Relaxed point defects in PAsIn2 (Pna21)

Each is one defect in a periodic cell, named by the atoms that it adds and removes. Nearby atoms may have rearranged, and its site needn't be the most stable one. Unless it was free, the lattice is the bulk crystal's, which may come from another functional.

In in place of one As atom (As11In25P12, charge -1, atomic moments summing to 0.6 μB), loosely relaxed in r2SCAN:
48
Lattice="-7.3389 0 6.9623 0 -8.4778 6.9623 7.3389 8.4778 6.9623" pbc="T T T"
In 0.568 1.06 2.525
P -0.591 -1.032 3.399
In -0.472 -0.934 5.95
In -0.65 -5.426 6.104
In -4.35 1.094 6.124
In 2.995 1.111 6.121
In 3.082 5.244 6.122
In -0.722 3.161 6.151
As -2.989 -1.039 6.899
In 0.591 -3.211 7.004
P 0.582 1.15 6.978
P 4.266 3.159 6.971
In -3.05 -5.269 9.477
In -2.974 -1.066 9.54
In 0.564 1.011 9.535
In 4.25 3.214 9.525
In -6.689 -3.141 9.609
In 4.319 -1.117 9.635
In -3.12 3.25 9.556
In 0.648 5.347 9.611
In 4.312 7.399 9.609
In 0.693 -3.101 9.688
P -4.217 -3.164 10.335
As -4.287 -7.401 10.443
As -4.292 1.05 10.433
As 3.045 1.046 10.437
As -0.622 3.182 10.443
As 6.711 3.157 10.417
P 3.081 5.3 10.435
As -0.616 -5.287 10.496
P -0.604 -1.035 10.51
P 3.108 -3.171 10.555
In -4.18 -3.173 12.879
In -0.605 -0.983 13.044
In 3.133 5.246 13.008
In -0.587 7.373 13.02
In 2.982 1.068 13.072
In -0.655 3.121 13.081
P -6.767 -7.516 13.895
P -3.144 -5.285 13.946
As 0.578 -3.165 13.939
As 4.272 -1.061 13.939
P 0.585 1.061 13.937
P 4.241 3.114 13.885
As 0.647 5.241 13.92
As -3.07 -1.039 13.952
In 0.575 1.025 16.488
P -0.591 -1.067 17.415

As in place of one In atom (As25In47P24, charge +2), relaxed in r2SCAN:
96
Lattice="-7.3389 -8.4778 -6.9623 -7.3389 8.4778 -6.9623 14.6777 0 -6.9623" pbc="T T T"
As 0.593 1.032 -18.301
P -0.495 -0.922 -17.472
As 2.939 1.061 -17.458
P 3.1 -3.186 -17.397
As -4.321 1.059 -17.392
In -4.237 -3.225 -14.834
In 3.097 -3.208 -14.836
In -7.878 -1.021 -14.846
In -0.545 -0.979 -14.819
In 3.097 5.253 -14.835
In -4.318 1.106 -14.746
In 2.981 1.103 -14.725
In -0.625 3.11 -14.715
As 0.624 -3.175 -13.951
As -3.026 -1.051 -13.955
P 4.256 -5.304 -13.928
As -10.367 -1.071 -13.949
As 4.296 -1.041 -13.946
P -6.734 1.069 -13.926
P 0.604 1.066 -13.865
P -3.055 3.18 -13.948
P 4.265 3.167 -13.944
As 0.625 5.296 -13.947
In 0.549 -7.454 -11.371
In 4.218 -5.301 -11.382
In -6.737 1.022 -11.365
In 7.921 1.03 -11.358
In -3.065 3.223 -11.371
In 4.253 3.228 -11.369
In -10.437 3.278 -11.406
In -3.098 -5.246 -11.335
In -6.693 -3.126 -11.262
In 0.687 -3.14 -11.291
In 8.063 -3.109 -11.324
In -10.356 -1.148 -11.329
In -2.98 -1.092 -11.297
In 4.331 -1.089 -11.291
In 0.595 1.024 -11.296
In 8.058 5.342 -11.32
In 0.688 5.358 -11.288
In 4.319 7.438 -11.305
As 6.789 -5.391 -10.487
P -4.264 -3.145 -10.457
As -4.267 1.058 -10.451
P -4.269 5.287 -10.455
As -7.936 -5.309 -10.394
As -0.616 -5.279 -10.448
P 3.125 -3.187 -10.443
P 10.441 -3.151 -10.433
P -0.568 -1.077 -10.438
P 6.746 -1.086 -10.448
P -7.959 -1.033 -10.442
As 3.079 1.064 -10.429
As 10.386 1.06 -10.444
As -7.991 3.155 -10.438
As -0.596 3.209 -10.441
As 6.718 3.227 -10.445
P 3.127 5.333 -10.446
P -0.592 7.411 -10.445
In -4.22 -3.193 -7.9
In 3.102 -3.205 -7.868
In -7.908 -0.992 -7.882
In -0.562 -1.022 -7.875
In 6.75 -1.012 -7.878
In -4.222 5.237 -7.898
In -4.277 -7.377 -7.751
In -0.624 -5.331 -7.806
In -4.299 1.105 -7.801
In 3.025 1.106 -7.783
In 10.339 1.108 -7.814
In -7.991 3.117 -7.798
In -0.641 3.145 -7.798
In 6.672 3.143 -7.797
In -7.925 7.427 -7.829
In -8.003 -5.303 -7.746
P -3.058 -5.282 -6.985
As -6.696 -3.163 -6.983
As 11.621 -1.043 -6.968
P -6.719 1.068 -6.96
P 0.602 1.067 -6.963
P 7.93 1.07 -6.974
P -3.054 3.175 -6.95
As -6.697 5.276 -6.981
As 0.634 -3.18 -6.945
As -3.028 -1.047 -6.95
As 4.292 -1.046 -6.941
P 4.264 3.177 -6.941
As 0.634 5.293 -6.946
P -6.734 -7.413 -6.767
In 0.592 1.023 -4.407
In -3.063 3.203 -4.385
In 0.641 -3.141 -4.3
In -2.984 -1.072 -4.307
In 4.318 -1.1 -4.293
P -0.57 -1.041 -3.436
As 3.036 1.061 -3.432
